Relaxed structures: Fm-3m Al(110) on Pnma YFeO3(001)

4 cells of Al(110) on 1 of YFeO3(001), with [1-10] along [100]; the film is strained by −0.7% and −4.9% in the plane and +3.4% along its normal. The learned potential PET-MAD placed the film on the substrate, for up to three pairs of terminations. DFT then relaxed up to 6 Å on each side of the interface, with the rest of the substrate held and the rest of the film rigid, and the same atoms of each slab alone.

The interface (Al36Fe18O54Y18), relaxed in r2SCAN+rVV10:
126
Lattice="5.5883 0 0 0 7.5678 0 0 0 50.4" pbc="T T F"
O 1.863 0.179 7.205
O 1.863 3.605 7.205
O 0.154 5.675 7.658
Y 2.989 1.895 7.967
Y 2.457 5.678 8.025
Fe 0.194 3.8 8.1
Fe 0.194 7.552 8.102
O 5.286 1.894 8.27
O 3.95 4.162 9.031
O 3.953 7.188 9.03
O 1.101 4.125 9.765
O 1.102 7.222 9.766
O 2.586 1.892 10.103
Y 5.206 5.674 10.487
Fe 2.824 3.789 10.655
Fe 2.825 7.564 10.655
Y 0.389 1.892 10.762
O 3.023 5.676 11.196
O 4.485 0.44 11.681
O 4.484 3.344 11.682
O 1.701 0.429 12.257
O 1.701 3.355 12.257
O 0.217 5.676 12.684
Y 3.186 1.892 13.167
Fe 0 0 13.266
Fe 0 3.784 13.266
Y 2.402 5.676 13.365
O 5.371 1.892 13.847
O 3.887 4.213 14.275
O 3.887 7.139 14.275
O 1.093 4.213 14.883
O 1.093 7.139 14.883
O 2.577 1.892 15.311
Y 5.196 5.676 15.793
Fe 2.794 0 15.892
Fe 2.794 3.784 15.892
Y 0.392 1.892 15.992
O 3.011 5.676 16.474
O 4.496 0.429 16.902
O 4.496 3.355 16.902
O 1.701 0.429 17.51
O 1.701 3.355 17.51
O 0.217 5.676 17.938
Y 3.186 1.892 18.42
Fe 0 0 18.519
Fe 0 3.784 18.519
Y 2.402 5.676 18.618
O 5.371 1.892 19.101
O 3.887 4.213 19.528
O 3.887 7.139 19.528
O 1.093 4.213 20.137
O 1.093 7.139 20.137
O 2.577 1.892 20.564
Y 5.196 5.676 21.046
Fe 2.794 0 21.146
Fe 2.794 3.784 21.146
Y 0.392 1.892 21.245
O 3.011 5.676 21.727
O 4.496 0.429 22.155
O 4.496 3.355 22.155
O 1.701 0.429 22.763
O 1.701 3.355 22.763
O 0.217 5.676 23.191
Y 3.186 1.892 23.673
Fe 0 0 23.772
Fe 0 3.784 23.772
Y 2.402 5.676 23.871
O 5.371 1.892 24.354
O 3.876 4.211 24.755
O 3.876 7.141 24.755
O 1.08 4.228 25.392
O 1.08 7.124 25.391
O 2.543 1.892 25.828
Fe 2.781 0.004 26.348
Fe 2.78 3.78 26.348
Y 5.203 5.677 26.347
Y 0.36 1.89 26.526
O 3.004 5.676 26.932
O 4.467 0.4 27.331
O 4.465 3.38 27.333
O 1.689 0.384 28.026
O 1.689 3.399 28.028
O 0.236 5.675 28.576
Y 3.223 1.891 28.796
Y 2.45 5.678 29.01
Fe 0.021 0.034 29.085
Fe 0.021 3.749 29.077
O 5.421 1.892 29.434
O 3.715 3.996 29.902
O 3.714 7.357 29.903
Al 0.937 3.842 31.717
Al 3.753 3.856 31.653
Al 0.939 7.508 31.717
Al 3.754 7.495 31.655
Al 2.356 1.892 32.957
Al 5.112 1.892 33.006
Al 2.348 5.675 33.105
Al 5.114 5.675 33.135
Al 0.946 0.029 34.55
Al 3.725 0.033 34.569
Al 3.725 3.749 34.568
Al 0.946 3.753 34.55
Al 2.332 1.891 36.026
Al 5.143 1.891 36.019
Al 2.33 5.675 36.011
Al 5.139 5.675 36.01
Al 0.95 3.783 37.471
Al 3.744 3.783 37.471
Al 0.95 7.567 37.471
Al 3.744 7.567 37.471
Al 2.349 1.89 38.94
Al 5.143 1.89 38.94
Al 2.349 5.674 38.94
Al 5.143 5.674 38.94
Al 0.952 -0.001 40.373
Al 3.747 -0.001 40.373
Al 0.952 3.783 40.373
Al 3.747 3.783 40.373
Al 2.351 1.89 41.849
Al 5.145 1.89 41.849
Al 2.351 5.674 41.849
Al 5.145 5.674 41.849
Al 0.955 3.782 43.263
Al 3.749 3.782 43.263
Al 0.955 7.566 43.263
Al 3.749 7.566 43.263

The strained slab of Fm-3m Al(110) alone (Al36), relaxed in r2SCAN+rVV10:
36
Lattice="5.5883 0 0 0 7.5678 0 0 0 25.6" pbc="T T F"
Al 0.927 3.784 7.102
Al 3.721 3.784 7.102
Al 0.927 7.566 7.102
Al 3.721 7.566 7.102
Al 2.324 1.891 8.442
Al 5.118 1.891 8.442
Al 2.324 5.675 8.445
Al 5.118 5.675 8.445
Al 0.927 0 9.927
Al 3.721 0 9.927
Al 0.926 3.783 9.927
Al 3.721 3.783 9.927
Al 2.323 1.891 11.357
Al 5.118 1.891 11.357
Al 2.323 5.675 11.357
Al 5.118 5.675 11.357
Al 0.926 -0.001 12.799
Al 3.72 -0.001 12.799
Al 0.926 3.783 12.799
Al 3.72 3.783 12.799
Al 2.325 1.89 14.267
Al 5.119 1.89 14.267
Al 2.325 5.674 14.267
Al 5.119 5.674 14.267
Al 0.929 0 15.7
Al 3.723 0 15.7
Al 0.929 3.784 15.7
Al 3.723 3.784 15.7
Al 2.327 1.891 17.177
Al 5.122 1.891 17.177
Al 2.327 5.675 17.177
Al 5.122 5.675 17.177
Al 0.931 3.782 18.59
Al 3.725 3.782 18.59
Al 0.931 7.566 18.59
Al 3.725 7.566 18.59
